Relaxed structures from a DFT study of these cases:
- Co (P63/mmc)
- pseudomorphic Co on bare θ-TaN(0001), ending in Ta

They can include metastable forms and reference structures, such as a clean host or a free molecule. Learned potentials proposed many of the starting structures, and made any amorphous part.

Whole layers (CoN3Ta4, net moment 2.2 μB), relaxed in r2SCAN+rVV10 with the first 3 atoms held:
8
Lattice="2.5375 -1.465 0 0 2.93 0 0 0 30.6" pbc="T T F"
Ta 0 0 2
N 0.846 1.465 3.44
Ta 0 0 4.88
N 0.846 1.465 6.33
Ta 0 0 7.766
N 0.846 1.465 9.186
Ta 0 0 10.667
Co 1.692 0 12.556

Whole layers (CoN3Ta4, net moment 2.2 μB), relaxed in r2SCAN+rVV10 with the first 3 atoms held:
8
Lattice="2.5375 -1.465 0 0 2.93 0 0 0 30.6" pbc="T T F"
Ta 0 0 2
N 0.846 1.465 3.44
Ta 0 0 4.88
N 0.846 1.465 6.323
Ta 0 0 7.768
N 0.846 1.465 9.186
Ta 0 0 10.662
Co 0 0 13.151

Whole layers (CoN3Ta4, net moment 2 μB), relaxed in r2SCAN+rVV10 with the first 3 atoms held:
8
Lattice="2.5375 -1.465 0 0 2.93 0 0 0 30.6" pbc="T T F"
Ta 0 0 2
N 0.846 1.465 3.44
Ta 0 0 4.88
N 0.846 1.465 6.319
Ta 0 0 7.766
N 0.845 1.466 9.178
Ta 2.537 -1.465 10.665
Co 0.844 1.468 12.615

Whole layers (CoN3Ta4, net moment 1 μB), relaxed in PBEsol with the first 3 atoms held:
8
Lattice="2.5375 -1.465 0 0 2.93 0 0 0 30.6" pbc="T T F"
Ta 0 0 2
N 0.846 1.465 3.44
Ta 0 0 4.88
N 0.846 1.465 6.31
Ta 0 0 7.755
N 0.846 1.465 9.149
Ta 2.537 -1.465 10.646
Co 0.846 1.465 12.488

Whole layers (CoN3Ta4, net moment 1 μB), relaxed in rev-vdW-DF2 with the first 3 atoms held:
8
Lattice="2.5375 -1.465 0 0 2.93 0 0 0 30.6" pbc="T T F"
Ta 0 0 2
N 0.846 1.465 3.44
Ta 0 0 4.88
N 0.846 1.465 6.322
Ta 0.001 0 7.78
N 0.847 1.465 9.188
Ta 0.001 0 10.695
Co 0.847 1.465 12.569

Whole layers (CoN3Ta4, net moment 1.2 μB), relaxed in RPBE with the first 3 atoms held:
8
Lattice="2.5375 -1.465 0 0 2.93 0 0 0 30.6" pbc="T T F"
Ta 0 0 2
N 0.846 1.465 3.44
Ta 0 0 4.88
N 0.846 1.465 6.338
Ta 0.001 0 7.81
N 0.847 1.465 9.238
Ta 0.001 0 10.754
Co 0.847 1.465 12.69

Whole layers (Co2N3Ta4, net moment 4.1 μB), relaxed in r2SCAN+rVV10 with the first 3 atoms held:
9
Lattice="2.5375 -1.465 0 0 2.93 0 0 0 30.6" pbc="T T F"
Ta 0 0 2
N 0.846 1.465 3.44
Ta 0 0 4.88
N 0.846 1.465 6.321
Ta 0 0 7.767
N 0.846 1.465 9.178
Ta 2.537 -1.464 10.652
Co 0.832 1.494 12.696
Co 2.526 -1.441 14.326

Whole layers (Co2N3Ta4, net moment 4.1 μB), relaxed in r2SCAN+rVV10 with the first 3 atoms held:
9
Lattice="2.5375 -1.465 0 0 2.93 0 0 0 30.6" pbc="T T F"
Ta 0 0 2
N 0.846 1.465 3.44
Ta 0 0 4.88
N 0.846 1.465 6.325
Ta 0 0 7.767
N 0.846 1.465 9.188
Ta 0 0 10.66
Co 0 0 13.144
Co 0.846 1.465 14.761

Whole layers (Co2N3Ta4, net moment 4.4 μB), relaxed in r2SCAN+rVV10 with the first 3 atoms held:
9
Lattice="2.5375 -1.465 0 0 2.93 0 0 0 30.6" pbc="T T F"
Ta 0 0 2
N 0.846 1.465 3.44
Ta 0 0 4.88
N 0.846 1.465 6.327
Ta 0 0 7.768
N 0.846 1.465 9.191
Ta 0.002 0 10.65
Co 1.676 0 12.752
Co 0.837 1.465 14.404

Whole layers (Co2N3Ta4, net moment 4.2 μB), relaxed in r2SCAN+rVV10 with the first 3 atoms held:
9
Lattice="2.5375 -1.465 0 0 2.93 0 0 0 30.6" pbc="T T F"
Ta 0 0 2
N 0.846 1.465 3.44
Ta 0 0 4.88
N 0.846 1.465 6.321
Ta 0 0 7.767
N 0.846 1.465 9.178
Ta 0 0.001 10.65
Co 0.846 1.465 12.707
Co 1.692 0 14.368

Whole layers (Co2N3Ta4, net moment 3.6 μB), relaxed in PBEsol with the first 3 atoms held:
9
Lattice="2.5375 -1.465 0 0 2.93 0 0 0 30.6" pbc="T T F"
Ta 0 0 2
N 0.846 1.465 3.44
Ta 0 0 4.88
N 0.846 1.465 6.313
Ta 0 0 7.756
N 0.846 1.465 9.16
Ta 0 0 10.625
Co 0.846 1.465 12.691
Co 1.692 0 14.28

Whole layers (Co2N3Ta4, net moment 3.6 μB), relaxed in rev-vdW-DF2 with the first 3 atoms held:
9
Lattice="2.5375 -1.465 0 0 2.93 0 0 0 30.6" pbc="T T F"
Ta 0 0 2
N 0.846 1.465 3.44
Ta 0 0 4.88
N 0.846 1.465 6.325
Ta 0 0 7.78
N 0.846 1.465 9.197
Ta 0 0 10.676
Co 0.846 1.465 12.763
Co 1.692 0 14.394

Whole layers (Co2N3Ta4, net moment 3.7 μB), relaxed in RPBE with the first 3 atoms held:
9
Lattice="2.5375 -1.465 0 0 2.93 0 0 0 30.6" pbc="T T F"
Ta 0 0 2
N 0.846 1.465 3.44
Ta 0 0 4.88
N 0.846 1.465 6.342
Ta 0 0 7.811
N 0.846 1.465 9.246
Ta 0 0 10.738
Co 0.846 1.465 12.884
Co 1.692 0 14.582

Whole layers (Co3N3Ta4, net moment 6.2 μB), relaxed in r2SCAN+rVV10 with the first 3 atoms held:
10
Lattice="2.5375 -1.465 0 0 2.93 0 0 0 30.6" pbc="T T F"
Ta 0 0 2
N 0.846 1.465 3.44
Ta 0 0 4.88
N 0.846 1.465 6.32
Ta 0 0 7.767
N 0.846 1.464 9.175
Ta 0 2.929 10.653
Co 0.833 1.403 12.697
Co 2.52 1.405 14.442
Co 0.817 1.411 16.059

Whole layers (Co3N3Ta4, net moment 6.2 μB), relaxed in r2SCAN+rVV10 with the first 3 atoms held:
10
Lattice="2.5375 -1.465 0 0 2.93 0 0 0 30.6" pbc="T T F"
Ta 0 0 2
N 0.846 1.465 3.44
Ta 0 0 4.88
N 0.846 1.465 6.318
Ta 0 0 7.767
N 0.846 1.465 9.173
Ta 0 0 10.655
Co 0.844 1.468 12.673
Co 2.535 -1.462 14.454
Co 1.69 0.002 16.062

Whole layers (Co3N3Ta4, net moment 6.5 μB), relaxed in r2SCAN+rVV10 with the first 3 atoms held:
10
Lattice="2.5375 -1.465 0 0 2.93 0 0 0 30.6" pbc="T T F"
Ta 0 0 2
N 0.846 1.465 3.44
Ta 0 0 4.88
N 0.846 1.465 6.326
Ta 0 0 7.768
N 0.846 1.465 9.187
Ta 2.534 -1.459 10.651
Co 1.724 -0.055 12.778
Co 0.873 1.418 14.494
Co 1.716 -0.042 16.12

Whole layers (Co3N3Ta4, net moment 6.5 μB), relaxed in r2SCAN+rVV10 with the first 3 atoms held:
10
Lattice="2.5375 -1.465 0 0 2.93 0 0 0 30.6" pbc="T T F"
Ta 0 0 2
N 0.846 1.465 3.44
Ta 0 0 4.88
N 0.846 1.465 6.326
Ta 0 0 7.768
N 0.846 1.465 9.187
Ta 0 0 10.651
Co 1.688 0.003 12.771
Co 0.843 1.469 14.51
Co 2.534 -1.461 16.132

Whole layers (Co3N3Ta4, net moment 5.7 μB), relaxed in r2SCAN+rVV10 with the first 3 atoms held:
10
Lattice="2.5375 -1.465 0 0 2.93 0 0 0 30.6" pbc="T T F"
Ta 0 0 2
N 0.846 1.465 3.44
Ta 0 0 4.88
N 0.846 1.465 6.32
Ta 0 0 7.767
N 0.846 1.465 9.177
Ta 0 0.001 10.651
Co 0.845 1.453 12.737
Co 1.692 -0.002 14.481
Co 2.537 1.459 16.107

Whole layers (Co3N3Ta4, net moment 6.4 μB), relaxed in r2SCAN+rVV10 with the first 3 atoms held:
10
Lattice="2.5375 -1.465 0 0 2.93 0 0 0 30.6" pbc="T T F"
Ta 0 0 2
N 0.846 1.465 3.44
Ta 0 0 4.88
N 0.846 1.465 6.321
Ta 0 2.93 7.767
N 0.846 1.464 9.178
Ta 0 0 10.65
Co 0.833 1.434 12.734
Co 1.685 -0.021 14.469
Co 0.845 1.452 16.087

Whole layers (Co3N3Ta4, net moment 6.4 μB), relaxed in r2SCAN+rVV10 with the first 3 atoms held:
10
Lattice="2.5375 -1.465 0 0 2.93 0 0 0 30.6" pbc="T T F"
Ta 0 0 2
N 0.846 1.465 3.44
Ta 0 0 4.88
N 0.846 1.465 6.32
Ta 0 0 7.767
N 0.846 1.465 9.177
Ta 0 0 10.651
Co 0.843 1.475 12.737
Co 1.692 0 14.481
Co 2.537 -1.461 16.107

Whole layers (Co3N3Ta4, net moment 5.3 μB), relaxed in PBEsol with the first 3 atoms held:
10
Lattice="2.5375 -1.465 0 0 2.93 0 0 0 30.6" pbc="T T F"
Ta 0 0 2
N 0.846 1.465 3.44
Ta 0 0 4.88
N 0.846 1.465 6.312
Ta 0.001 0 7.755
N 0.846 1.465 9.157
Ta 0.001 0 10.628
Co 0.848 1.465 12.646
Co 1.693 0 14.386
Co 0.847 1.465 15.943

Whole layers (Co3N3Ta4, net moment 5.3 μB), relaxed in rev-vdW-DF2 with the first 3 atoms held:
10
Lattice="2.5375 -1.465 0 0 2.93 0 0 0 30.6" pbc="T T F"
Ta 0 0 2
N 0.846 1.465 3.44
Ta 0 0 4.88
N 0.846 1.465 6.324
Ta 0.001 0 7.78
N 0.847 1.465 9.194
Ta 0.001 0 10.68
Co 0.846 1.465 12.722
Co 1.692 0 14.496
Co 0.846 1.465 16.092

Whole layers (Co3N3Ta4, net moment 5.5 μB), relaxed in RPBE with the first 3 atoms held:
10
Lattice="2.5375 -1.465 0 0 2.93 0 0 0 30.6" pbc="T T F"
Ta 0 0 2
N 0.846 1.465 3.44
Ta 0 0 4.88
N 0.847 1.465 6.341
Ta 0.002 0 7.812
N 0.848 1.466 9.243
Ta 0.002 0.001 10.741
Co 0.848 1.466 12.849
Co 1.694 0.001 14.693
Co 0.848 1.466 16.364
